Relaxed structures from a DFT study of these cases:
- the reaction O-H* + HfCp(NMe2)3 → O-Hf(C5H5)(NMe2)2* + HNMe2 (HfCp(NMe2)3 = (cyclopentadienyl)tris(dimethylamido)hafnium) at a full inhibitor layer of trimethoxy(propyl)silane (bound by Si(nPr)(OMe)3 + H* → SiC5H13O2* + CH4O; 2.8 per nm²), less one molecule per cell, on amorphous SiO2 with 4.1 OH per nm²
- (cyclopentadienyl)tris(dimethylamido)hafnium adsorbed on a full inhibitor layer of trimethoxy(propyl)silane (bound by Si(nPr)(OMe)3 + H* → SiC5H13O2* + CH4O; 2.8 per nm²), less one molecule per cell, on amorphous SiO2 with 4.1 OH per nm²
- the reaction O-[C5H13O2Si]* + HfCp(NMe2)3 → O-Hf(C5H5)(NMe2)2* + [C5H13O2Si]NMe2 (HfCp(NMe2)3 = (cyclopentadienyl)tris(dimethylamido)hafnium) at a full inhibitor layer of trimethoxy(propyl)silane (bound by Si(nPr)(OMe)3 + H* → SiC5H13O2* + CH4O; 2.8 per nm²), less one molecule per cell, on amorphous SiO2 with 4.1 OH per nm²
- the reaction O-[C5H13O2Si]* + HfCp(NMe2)3 → O-Hf(C5H5)(NMe2)2* + [C5H13O2Si]NMe2 (HfCp(NMe2)3 = (cyclopentadienyl)tris(dimethylamido)hafnium) at a full inhibitor layer of trimethoxy(propyl)silane (bound by Si(nPr)(OMe)3 + H* → SiC5H13O2* + CH4O; 2.8 per nm²) on amorphous SiO2 with 4.1 OH per nm²
- (cyclopentadienyl)tris(dimethylamido)hafnium adsorbed on a full inhibitor layer of trimethoxy(propyl)silane (bound by Si(nPr)(OMe)3 + H* → SiC5H13O2* + CH4O; 2.8 per nm²) on amorphous SiO2 with 4.1 OH per nm²
- the reaction O-H* + HfCp(NMe2)3 → O-Hf(C5H5)(NMe2)2* + HNMe2 (HfCp(NMe2)3 = (cyclopentadienyl)tris(dimethylamido)hafnium) at a full inhibitor layer of trimethoxy(propyl)silane (bound by Si(nPr)(OMe)3 + H* → SiC5H13O2* + CH4O; 2.8 per nm²) on amorphous SiO2 with 4.1 OH per nm²

They can include metastable forms and reference structures, such as a clean host or a free molecule. Learned potentials proposed many of the starting structures, and made any amorphous part.

A slab (C31H83HfN3O68Si33), relaxed in r2SCAN+rVV10 with the first 34 atoms held:
219
Lattice="12.0481 0 0 -0.1842 12.0409 0 0 0 32.5" pbc="T T F"
H 6.495 8.504 6
H 1.397 2.37 6.221
H 5.891 4.253 6.189
H 11.44 11.547 6.236
O 0.269 11.591 6.618
O 0.771 2.226 6.933
O 8.161 3.645 7.092
H 10.633 4.226 7.212
Si 6.606 3.958 7.436
Si 6.571 8.685 7.449
Si 0.771 0.764 7.654
O 7.192 10.182 7.744
H 2.94 4.14 7.884
Si 9.444 3.98 8.027
O 5.941 2.668 8.148
O 7.549 7.546 8.092
O 5.076 8.57 8.086
O 2.237 0.405 8.21
O 6.488 5.182 8.481
O 9.145 0.083 8.704
O 11.695 0.874 8.784
O 9.067 5.368 8.81
O 3.884 10.753 8.875
O 9.703 2.679 8.951
Si 7.654 6.183 8.968
Si 7.948 10.878 9.001
Si 3.326 0.06 9.347
Si 10.2 1.178 9.301
Si 4.285 9.267 9.312
O 8.806 9.659 9.647
O 2.968 8.441 9.835
O 6.863 11.426 10.101
O 5.329 9.28 10.562
O 2.308 11.819 10.685
Si 3.021 4.303 9.331
O 3.031 5.897 9.475
O 4.474 1.161 9.664
Si 5.366 2.512 9.661
O 4.384 3.74 9.994
O 1.803 3.606 10.145
O 7.31 6.468 10.516
Si 2.85 7.026 10.587
O 6.561 2.624 10.766
O 10.344 1.086 10.903
Si 9.2 9.483 11.217
O 1.406 6.777 11.291
O 10.666 10.058 11.491
O 11.752 3.26 11.564
O 4.127 7.046 11.602
Si 1.323 3.324 11.668
O 9.03 7.966 11.719
Si 7.107 11.473 11.717
O 9.067 3.159 11.826
Si 10.489 2.328 11.93
Si 4.983 8.405 11.924
O 7.95 0.856 12.049
Si 7.603 2.424 11.987
Si 7.684 7.088 11.957
Si 1.99 0.305 12.121
O 8.164 10.34 12.102
O 1.993 1.936 12.207
O 0.298 11.864 12.343
O 6.419 7.965 12.516
O 1.745 4.575 12.641
Si 1.189 6.112 12.766
Si 11.397 10.652 12.806
O 5.889 11.293 12.772
O 4.011 9.277 12.876
O 8.007 5.947 13.023
O 2.724 11.626 13.241
O 0.233 9.396 13.313
O 10.74 1.832 13.432
O 11.75 6.056 13.408
O 7.058 2.808 13.458
H 9.31 3.883 13.594
O 1.939 7.211 13.717
Si 3.339 10.298 13.939
O 10.349 11.297 13.877
Si 1.118 8.503 14.333
Si 5.903 11.353 14.419
Si 10.256 0.739 14.526
O 9.256 4.206 14.502
H 5.349 4.852 14.483
Si 8.565 5.676 14.529
H 4.462 3.313 14.583
O 8.71 1.107 14.847
Si 7.328 1.962 14.847
O 6.159 0.84 14.89
H 3.607 4.839 14.865
O 9.731 6.758 14.902
H 4.355 7.647 14.95
O 2.269 9.502 14.859
O 4.478 10.801 14.947
C 4.555 4.318 15.009
Si 11.316 6.471 14.951
H 1.287 2.478 15.097
O 7.032 10.424 15.099
H 2.471 1.153 15.28
O 0.073 7.842 15.37
H 9.727 9.304 15.383
O 7.393 5.734 15.617
C 1.996 2.001 15.783
H 6.984 6.62 15.769
O 11.087 0.906 15.88
O 6.144 8.012 15.924
H 2.767 2.724 16.049
O 11.759 5.321 15.987
C 4.759 7.668 15.964
O 7.123 2.889 16.129
O 4.821 4.274 16.406
H 4.669 6.674 16.4
Si 6.863 9.415 16.394
C 9.584 9.466 16.45
H 9.829 3.125 16.615
H 4.187 8.382 16.559
H 9.647 10.535 16.659
O 0.38 11.051 16.694
O 8.33 8.938 16.875
O 1.352 1.597 16.982
H 10.369 8.944 16.994
Si 0.11 0.545 17.058
H 2.218 6.747 17.122
Si 5.956 3.385 17.176
H 4.77 1.23 17.302
H 9.053 4.545 17.343
H 0.948 9.222 17.414
H 2.246 10.437 17.37
C 9.653 3.655 17.548
H 4.864 10.357 17.48
H 1.833 4.218 17.598
Si 11.764 5.267 17.636
C 1.183 10.274 17.576
H 9.003 0.132 17.768
C 5.903 10.18 17.779
H 7.378 6.138 17.927
C 5.184 1.935 18.034
O 11.04 6.676 18.048
H 6.319 11.174 17.978
H 3.413 5.914 18.089
C 2.375 6.259 18.093
H 9.091 3.018 18.23
O 10.902 3.99 18.164
C 1.452 5.04 18.215
O 6.611 4.257 18.375
H 3.3 2.891 18.458
H 5.712 6.114 18.549
H 5.972 1.391 18.573
C 6.698 5.647 18.625
H 0.986 10.515 18.626
C 11.535 0.686 18.793
H 9.373 7.55 18.849
C 8.898 12.016 18.849
H 11.163 1.705 18.937
H 5.491 8.353 18.861
H 10.597 10.695 18.928
C 4.091 2.383 19.014
H 3.057 0.487 19.136
H 2.831 8.145 19.077
C 5.953 9.329 19.054
H 8.223 11.203 19.124
H 1.461 4.659 19.242
C 10.207 6.924 19.173
C 2.184 7.273 19.213
H 8.729 0.885 19.339
H 1.151 7.625 19.259
H 6.997 9.118 19.309
C 10.324 11.696 19.28
H 0.395 0.634 19.407
H 7.076 5.774 19.641
H 9.816 5.995 19.602
H 4.508 3.125 19.706
C 3.477 1.239 19.809
H 10.771 7.452 19.949
H 4.211 10.195 20.013
H 9.925 3.261 20.146
H 2.429 6.829 20.182
C 5.261 9.991 20.238
H 4.223 0.749 20.438
H 7.262 3.388 20.387
H 10.349 11.65 20.373
H 2.67 1.597 20.455
H 5.737 10.945 20.477
C 9.349 2.904 20.986
H 11.654 4.164 20.995
H 0.15 5.842 21.033
H 7.472 7.606 20.988
C 7.943 2.979 21.121
H 5.301 9.36 21.128
H 5.66 6.016 21.383
C 11.893 4.991 21.66
H 8.961 7.489 21.939
C 7.881 7.339 21.975
C 9.874 2.301 22.157
H 0.73 4.708 22.254
N 7.559 5.972 22.331
H 10.92 2.12 22.361
C 7.603 2.444 22.386
C 6.125 5.774 22.351
N 10.774 5.341 22.506
H 5.872 4.738 22.592
H 11.363 7.367 22.72
H 7.46 8.056 22.698
H 6.607 2.361 22.797
Hf 8.922 4.542 22.864
C 8.797 2.02 23.024
H 5.641 6.414 23.106
C 11.131 6.484 23.335
H -0.027 6.273 23.948
H 8.865 1.576 24.006
H 10.317 6.75 24.013
N 8.806 4.664 24.902
H 10.529 3.473 25.101
H 7.117 5.885 25.089
C 9.755 3.938 25.719
C 7.811 5.324 25.714
H 9.275 3.142 26.312
H 7.228 4.609 26.317
H 10.265 4.607 26.43
H 8.275 6.029 26.422

A slab (C31H83HfN3O68Si33), relaxed in r2SCAN+rVV10 with the first 34 atoms held:
219
Lattice="12.0481 0 0 -0.1842 12.0409 0 0 0 32.5" pbc="T T F"
H 6.495 8.504 6
H 1.397 2.37 6.221
H 5.891 4.253 6.189
H 11.44 11.547 6.236
O 0.269 11.591 6.618
O 0.771 2.226 6.933
O 8.161 3.645 7.092
H 10.633 4.226 7.212
Si 6.606 3.958 7.436
Si 6.571 8.685 7.449
Si 0.771 0.764 7.654
O 7.192 10.182 7.744
H 2.94 4.14 7.884
Si 9.444 3.98 8.027
O 5.941 2.668 8.148
O 7.549 7.546 8.092
O 5.076 8.57 8.086
O 2.237 0.405 8.21
O 6.488 5.182 8.481
O 9.145 0.083 8.704
O 11.695 0.874 8.784
O 9.067 5.368 8.81
O 3.884 10.753 8.875
O 9.703 2.679 8.951
Si 7.654 6.183 8.968
Si 7.948 10.878 9.001
Si 3.326 0.06 9.347
Si 10.2 1.178 9.301
Si 4.285 9.267 9.312
O 8.806 9.659 9.647
O 2.968 8.441 9.835
O 6.863 11.426 10.101
O 5.329 9.28 10.562
O 2.308 11.819 10.685
Si 3.014 4.306 9.327
O 3.039 5.9 9.463
O 4.47 1.16 9.66
Si 5.357 2.513 9.657
O 4.369 3.736 9.993
O 1.784 3.626 10.14
O 7.321 6.464 10.519
Si 2.856 7.024 10.577
O 6.542 2.627 10.761
O 10.351 1.102 10.907
Si 9.193 9.485 11.219
O 1.406 6.777 11.268
O 10.658 10.071 11.489
O 11.738 3.283 11.574
O 4.128 7.043 11.599
O 9.038 3.184 11.749
Si 1.309 3.336 11.662
O 9.029 7.97 11.733
Si 7.108 11.488 11.716
Si 10.448 2.372 11.913
Si 4.993 8.398 11.922
Si 7.597 2.452 11.974
Si 7.697 7.066 11.968
Si 1.989 0.315 12.116
O 7.939 0.875 12.053
O 8.161 10.35 12.102
O 1.989 1.949 12.193
O 0.292 11.89 12.344
O 6.423 7.939 12.522
O 1.734 4.585 12.64
Si 1.182 6.125 12.743
Si 11.381 10.683 12.798
O 5.885 11.291 12.764
O 4.019 9.272 12.875
O 8.036 5.911 13.021
O 2.725 11.629 13.231
O 0.212 9.429 13.323
O 10.682 1.905 13.44
O 7.034 2.837 13.437
O 11.733 6.078 13.37
O 1.92 7.23 13.698
Si 3.343 10.302 13.928
O 10.326 11.345 13.855
H 10.039 3.914 14.332
Si 1.109 8.525 14.319
Si 5.897 11.367 14.409
Si 10.208 0.776 14.511
H 4.41 3.355 14.526
H 5.341 4.87 14.471
Si 8.564 5.635 14.538
O 9.174 4.136 14.687
O 8.664 1.119 14.846
Si 7.291 1.993 14.822
H 3.591 4.902 14.81
O 2.266 9.513 14.848
O 6.128 0.86 14.856
H 1.159 2.194 14.87
Si 11.319 6.493 14.917
O 9.732 6.731 14.873
H 4.338 7.676 14.947
O 4.477 10.802 14.943
C 4.52 4.351 14.97
O 7.029 10.446 15.098
H 2.618 1.247 15.272
O 0.066 7.856 15.358
H 9.75 9.336 15.379
C 1.921 2.008 15.635
O 7.371 5.733 15.6
H 6.965 6.623 15.732
H 2.472 2.934 15.804
O 11.028 0.946 15.872
O 11.779 5.299 15.899
O 6.131 8.025 15.918
C 4.745 7.687 15.959
O 7.054 2.904 16.11
O 4.75 4.278 16.372
H 4.653 6.689 16.384
Si 6.866 9.421 16.381
C 9.584 9.481 16.446
H 4.178 8.399 16.563
H 9.625 10.549 16.668
O 0.325 11.072 16.654
O 8.334 8.923 16.839
O 1.333 1.616 16.866
Si 0.087 0.578 17.011
H 2.251 6.619 17.019
H 10.369 8.967 16.998
Si 5.866 3.366 17.144
H 4.801 1.144 17.196
H 9.317 2.836 17.334
H 9.062 4.582 17.337
H 0.949 9.247 17.332
H 2.198 10.513 17.365
Si 11.755 5.204 17.547
C 1.137 10.302 17.533
H 4.888 10.332 17.536
H 1.814 4.119 17.643
H 9.003 0.198 17.733
C 5.946 10.199 17.787
C 5.101 1.885 17.947
C 9.511 3.754 17.887
H 6.334 11.215 17.927
H 7.424 6.044 18.046
C 2.371 6.181 18.019
O 10.992 6.597 17.952
O 10.918 3.911 18.052
H 3.402 5.818 18.062
H 3.07 2.546 18.197
C 1.423 4.988 18.182
H 5.678 6.124 18.349
O 6.491 4.216 18.379
H 5.88 1.403 18.555
C 6.604 5.606 18.619
H 0.899 10.501 18.583
C 9.088 0.154 18.823
C 11.571 0.743 18.764
C 3.906 2.256 18.833
H 11.264 1.782 18.913
H 9.042 3.696 18.871
H 9.474 7.533 18.945
H 2.844 8.101 18.93
H 5.656 8.407 18.967
H 10.53 10.793 18.957
C 2.166 7.255 19.079
H 1.143 7.638 19.064
C 6.092 9.406 19.092
H 3.201 0.237 19.162
H 8.812 1.141 19.2
H 1.384 4.677 19.233
C 10.297 6.85 19.164
H 8.169 11.478 19.193
H 7.156 9.239 19.295
C 10.309 11.818 19.274
H 0.439 0.632 19.358
H 4.153 3.131 19.441
H 9.888 5.932 19.6
C 3.463 1.123 19.747
H 6.794 5.744 19.686
H 10.964 7.316 19.897
H 2.357 6.851 20.078
H 4.372 10.233 20.123
H 7.417 2.653 20.183
H 2.589 1.408 20.339
C 5.445 10.099 20.283
H 4.261 0.845 20.44
H 5.876 11.093 20.436
H 10.329 11.804 20.369
H 11.024 3.713 20.551
H 9.74 2.537 20.833
H 7.825 7.589 20.87
H 5.325 4.047 21.021
C 7.018 2.624 21.185
H 5.582 9.527 21.202
C 10.457 3.187 21.332
H 5.489 6.934 21.315
C 5.899 3.364 21.626
H 11.175 2.546 21.871
H 9.123 6.894 21.854
C 8.086 7.235 21.88
H 11.316 5.583 22.09
N 9.796 4.111 22.228
H 8.366 1.218 22.276
C 7.509 1.876 22.285
N 7.199 6.175 22.316
C 5.83 6.642 22.323
H 8.032 8.107 22.55
H 5.149 5.876 22.698
C 10.791 4.977 22.845
Hf 7.869 4.327 22.891
C 5.701 3.084 22.998
H 5.715 7.528 22.966
C 6.697 2.16 23.405
H 11.555 4.391 23.379
H 4.934 3.503 23.634
H 10.332 5.657 23.567
H 6.818 1.759 24.4
N 8.169 4.675 24.883
H 9.299 2.909 25.049
H 7.13 6.48 25.083
C 8.861 3.687 25.682
C 7.629 5.734 25.704
H 9.684 4.141 26.256
H 8.422 6.242 26.274
H 8.195 3.192 26.408
H 6.9 5.357 26.439

A slab (C31H83HfN3O68Si33), relaxed in r2SCAN+rVV10 with the first 34 atoms held:
219
Lattice="12.0481 0 0 -0.1842 12.0409 0 0 0 32.5" pbc="T T F"
H 6.495 8.504 6
H 1.397 2.37 6.221
H 5.891 4.253 6.189
H 11.44 11.547 6.236
O 0.269 11.591 6.618
O 0.771 2.226 6.933
O 8.161 3.645 7.092
H 10.633 4.226 7.212
Si 6.606 3.958 7.436
Si 6.571 8.685 7.449
Si 0.771 0.764 7.654
O 7.192 10.182 7.744
H 2.94 4.14 7.884
Si 9.444 3.98 8.027
O 5.941 2.668 8.148
O 7.549 7.546 8.092
O 5.076 8.57 8.086
O 2.237 0.405 8.21
O 6.488 5.182 8.481
O 9.145 0.083 8.704
O 11.695 0.874 8.784
O 9.067 5.368 8.81
O 3.884 10.753 8.875
O 9.703 2.679 8.951
Si 7.654 6.183 8.968
Si 7.948 10.878 9.001
Si 3.326 0.06 9.347
Si 10.2 1.178 9.301
Si 4.285 9.267 9.312
O 8.806 9.659 9.647
O 2.968 8.441 9.835
O 6.863 11.426 10.101
O 5.329 9.28 10.562
O 2.308 11.819 10.685
Si 3.018 4.3 9.327
O 3.041 5.896 9.46
O 4.47 1.16 9.66
Si 5.362 2.51 9.662
O 4.377 3.737 9.993
O 1.794 3.615 10.143
O 7.298 6.468 10.512
Si 2.86 7.022 10.571
O 6.533 2.612 10.783
O 10.35 1.108 10.905
Si 9.179 9.469 11.221
O 1.41 6.779 11.263
O 10.65 10.039 11.494
O 11.732 3.292 11.561
O 4.128 7.042 11.597
O 9.032 3.174 11.748
Si 1.3 3.329 11.661
O 9.01 7.952 11.737
Si 7.103 11.483 11.716
Si 10.449 2.378 11.922
Si 4.985 8.4 11.922
Si 7.602 2.439 11.989
Si 7.671 7.057 11.963
Si 1.981 0.307 12.115
O 7.944 0.861 12.066
O 8.147 10.336 12.102
O 1.967 1.939 12.204
O 0.292 11.854 12.329
O 6.412 7.944 12.527
O 1.732 4.579 12.639
Si 1.186 6.119 12.73
Si 11.387 10.65 12.793
O 5.869 11.302 12.757
O 4.015 9.267 12.885
O 7.967 5.88 13.005
O 2.714 11.622 13.236
O 11.725 6.1 13.325
O 0.223 9.395 13.312
O 10.724 1.857 13.417
O 7.061 2.811 13.47
O 1.932 7.205 13.702
Si 3.335 10.297 13.933
O 10.349 11.305 13.867
Si 1.117 8.5 14.316
Si 5.897 11.344 14.401
Si 10.261 0.753 14.5
H 5.325 4.907 14.542
Si 8.538 5.654 14.509
H 4.493 3.34 14.645
O 9.242 4.186 14.556
Si 7.345 1.959 14.844
Si 11.263 6.508 14.848
O 9.684 6.794 14.794
O 6.186 0.82 14.901
O 8.724 1.099 14.871
O 2.261 9.499 14.854
O 4.469 10.809 14.947
H 1.528 2.033 15.011
H 3.593 4.833 14.963
O 7.013 10.365 15.035
C 4.562 4.342 15.082
H 9.991 4.099 15.157
H 4.233 7.66 15.168
O 0.066 7.817 15.344
H 9.778 9.287 15.265
H 2.711 0.826 15.584
O 7.379 5.749 15.611
O 11.117 0.93 15.845
H 6.935 6.615 15.764
C 2.154 1.727 15.858
O 11.573 5.289 15.868
H 2.865 2.524 16.071
O 7.148 2.877 16.14
O 6.065 8.015 16.053
C 4.666 7.755 16.165
C 9.584 9.461 16.321
Si 6.899 9.397 16.363
O 4.864 4.294 16.471
H 9.538 10.538 16.496
H 2.178 5.645 16.73
H 4.535 6.81 16.696
H 4.154 8.558 16.701
O 8.372 8.82 16.71
O 0.319 11.004 16.702
H 10.397 9.038 16.909
Si 0.085 0.512 17.049
O 1.37 1.513 17.026
Si 5.997 3.372 17.203
H 4.919 1.162 17.279
H 9.611 2.958 17.404
H 2.166 10.372 17.411
H 1.973 4.081 17.479
H 9.303 4.703 17.452
Si -0.081 5.316 17.481
H 0.847 9.176 17.468
C 1.751 5.146 17.61
C 1.099 10.229 17.608
H 5.118 10.571 17.6
C 6.169 10.32 17.79
H 6.685 11.287 17.866
C 5.223 1.903 18.028
C 9.778 3.871 17.982
H 7.522 6.086 18.044
O 11.448 6.743 18.079
O 11.18 4.07 18.175
H 9.22 11.926 18.21
H 3.224 2.668 18.276
O 6.682 4.218 18.411
H 5.795 6.097 18.442
H 5.992 1.415 18.643
H 9.563 7.399 18.609
C 11.359 0.653 18.724
C 6.753 5.612 18.658
H 0.896 10.499 18.651
H 3.5 5.465 18.816
H 10.323 10.706 18.801
H 11.059 1.694 18.875
C 4.027 2.286 18.908
C 2.426 5.669 18.882
H 2.316 6.759 18.931
H 9.291 3.774 18.954
H 5.838 8.573 19.027
C 9.998 11.74 18.961
H 3.225 0.285 19.1
C 10.465 6.991 19.075
C 6.313 9.559 19.112
H 7.375 9.36 19.289
H 0.093 0.472 19.473
H 4.31 3.105 19.575
H 10.204 6.082 19.628
C 3.493 1.13 19.741
H 6.993 5.75 19.716
H 10.862 7.725 19.782
H 1.909 3.956 20.109
C 1.863 5.047 20.153
H 4.64 10.438 20.173
H 2.598 1.423 20.298
H 0.814 5.323 20.294
C 5.718 10.308 20.296
C 9.387 11.869 20.349
H 7.515 2.76 20.426
H 6.157 11.306 20.387
H 4.242 0.789 20.46
H 9.111 0.81 20.479
H 8.612 11.117 20.52
H 11.036 3.95 20.72
H 7.962 7.741 20.752
H 2.412 5.376 21.039
H 9.763 2.786 21.087
H 5.396 4.227 21.052
H 5.567 7.158 21.096
H 10.148 11.754 21.126
H 5.89 9.778 21.234
C 7.079 2.826 21.413
C 10.483 3.466 21.537
C 5.945 3.602 21.739
C 8.123 7.484 21.811
H 9.158 7.154 21.917
H 11.213 2.86 22.099
C 5.834 6.917 22.139
H 11.331 5.917 22.192
N 7.2 6.458 22.258
N 9.827 4.432 22.394
H 8.003 8.415 22.39
H 5.13 6.165 22.5
C 7.527 2.19 22.598
H 8.384 1.538 22.686
H 5.669 7.832 22.729
Hf 7.88 4.674 22.991
C 10.825 5.322 22.97
C 5.692 3.454 23.122
H 11.607 4.755 23.498
C 6.672 2.577 23.654
H 4.9 3.928 23.683
H 10.372 6.013 23.685
H 6.753 2.269 24.686
N 8.149 5.206 24.942
H 7.111 7.021 24.963
H 9.269 3.457 25.277
C 7.609 6.34 25.655
C 8.844 4.3 25.832
H 8.403 6.903 26.174
H 9.677 4.803 26.347
H 6.88 6.039 26.425
H 8.181 3.889 26.611

A slab (C20H60O68Si33), relaxed in r2SCAN+rVV10 with the first 34 atoms held:
181
Lattice="12.0481 0 0 -0.1842 12.0409 0 0 0 30" pbc="T T F"
H 6.495 8.504 6
H 1.397 2.37 6.221
H 5.891 4.253 6.189
H 11.44 11.547 6.235
O 0.269 11.591 6.618
O 0.771 2.226 6.933
O 8.161 3.645 7.092
H 10.633 4.226 7.212
Si 6.606 3.958 7.436
Si 6.571 8.685 7.449
Si 0.771 0.764 7.654
O 7.192 10.182 7.744
H 2.94 4.14 7.884
Si 9.444 3.98 8.027
O 5.941 2.668 8.148
O 7.549 7.546 8.092
O 5.076 8.57 8.086
O 2.237 0.405 8.21
O 6.488 5.182 8.481
O 9.145 0.083 8.704
O 11.695 0.874 8.784
O 9.067 5.368 8.81
O 3.884 10.753 8.875
O 9.703 2.679 8.951
Si 7.654 6.183 8.968
Si 7.948 10.878 9.001
Si 3.326 0.06 9.346
Si 10.2 1.178 9.301
Si 4.285 9.267 9.312
O 8.806 9.659 9.647
O 2.968 8.441 9.835
O 6.863 11.426 10.101
O 5.329 9.28 10.562
O 2.308 11.819 10.685
Si 3.014 4.306 9.326
O 3.037 5.9 9.466
O 4.47 1.161 9.66
Si 5.357 2.514 9.657
O 4.37 3.737 9.992
O 1.785 3.623 10.136
O 7.319 6.462 10.52
Si 2.853 7.025 10.579
O 6.54 2.627 10.763
O 10.352 1.103 10.907
Si 9.19 9.483 11.221
O 1.402 6.777 11.271
O 10.654 10.069 11.495
O 11.737 3.289 11.568
O 4.123 7.045 11.603
O 9.038 3.187 11.744
Si 1.308 3.336 11.657
O 9.024 7.969 11.735
Si 7.107 11.49 11.717
Si 10.448 2.376 11.908
Si 4.989 8.4 11.921
O 7.942 0.877 12.05
Si 7.598 2.453 11.973
Si 7.693 7.064 11.97
Si 1.985 0.316 12.114
O 8.158 10.349 12.103
O 1.983 1.949 12.193
O 0.29 11.885 12.341
O 6.418 7.938 12.522
O 1.739 4.583 12.636
Si 1.183 6.12 12.745
Si 11.379 10.682 12.803
O 5.888 11.297 12.77
O 4.017 9.282 12.869
O 8.029 5.91 13.025
O 2.718 11.636 13.233
O 0.205 9.425 13.329
O 10.683 1.913 13.435
O 7.042 2.839 13.438
O 11.74 6.062 13.382
O 1.921 7.227 13.697
Si 3.338 10.307 13.924
O 10.332 11.35 13.862
H 10.031 3.905 14.299
Si 1.108 8.52 14.319
Si 5.892 11.378 14.414
Si 10.217 0.786 14.51
H 4.41 3.325 14.532
H 5.363 4.825 14.461
Si 8.566 5.631 14.539
O 9.181 4.134 14.685
O 8.671 1.119 14.845
Si 7.3 1.997 14.824
H 3.615 4.887 14.794
H 4.409 7.684 14.828
O 2.265 9.511 14.842
O 6.128 0.871 14.859
H 1.205 2.208 14.903
Si 11.319 6.483 14.926
O 9.733 6.729 14.87
O 4.469 10.813 14.94
C 4.534 4.323 14.963
O 7.016 10.463 15.124
H 9.641 9.289 15.335
H 2.673 1.297 15.35
O 0.072 7.845 15.361
O 7.381 5.724 15.611
C 1.95 2.046 15.689
H 6.982 6.615 15.746
O 11.046 0.975 15.865
H 2.476 2.984 15.867
O 11.763 5.29 15.917
C 4.764 7.685 15.859
O 6.15 8.022 15.896
O 7.072 2.906 16.114
H 4.645 6.683 16.268
O 4.759 4.264 16.367
H 4.166 8.39 16.44
Si 6.841 9.43 16.398
C 9.555 9.475 16.404
H 9.655 10.546 16.585
O 0.348 11.106 16.63
O 1.339 1.647 16.908
H 2.244 6.59 16.946
H 10.353 8.945 16.919
O 8.312 8.991 16.907
Si 0.095 0.601 17.013
Si 5.888 3.375 17.149
H 4.753 1.201 17.203
H 9.417 2.823 17.26
H 0.95 9.27 17.294
H 2.215 10.517 17.331
H 9.05 4.545 17.398
C 1.152 10.32 17.501
H 4.822 10.351 17.469
Si 11.746 5.218 17.568
H 8.989 0.184 17.723
H 1.793 4.125 17.684
C 5.847 10.136 17.791
C 9.535 3.702 17.893
O 10.977 6.62 17.938
C 5.135 1.893 17.963
H 3.403 5.839 18.016
C 2.372 6.2 17.964
H 5.748 6.153 18.026
O 10.925 3.935 18.121
H 6.273 11.108 18.063
C 1.421 5.021 18.192
H 7.508 6.057 18.174
H 3.215 2.761 18.401
O 6.503 4.253 18.368
H 5.935 1.354 18.49
C 6.565 5.653 18.549
H 0.921 10.513 18.554
H 5.349 8.261 18.742
C 9.081 0.063 18.807
C 11.551 0.715 18.76
H 2.836 8.167 18.772
H 10.559 10.739 18.842
H 11.21 1.739 18.94
C 4.021 2.266 18.946
H 9.043 3.529 18.851
H 3.065 0.328 18.978
C 2.174 7.321 18.975
H 1.146 7.689 18.961
H 9.554 7.662 18.96
C 5.835 9.205 19.012
H 8.193 11.331 19.121
C 10.322 6.913 19.161
C 10.316 11.737 19.222
H 8.775 1.008 19.262
H 1.394 4.756 19.256
H 6.863 8.943 19.284
H 0.415 0.614 19.361
H 6.48 5.864 19.618
H 9.847 6.023 19.584
C 3.451 1.066 19.686
H 4.402 2.996 19.669
H 11.03 7.314 19.893
H 2.39 6.969 19.987
H 4.094 10.076 19.965
C 5.124 9.811 20.213
H 4.217 0.577 20.292
H 2.632 1.356 20.348
H 10.348 11.656 20.313
H 5.626 10.725 20.54
H 5.1 9.118 21.056
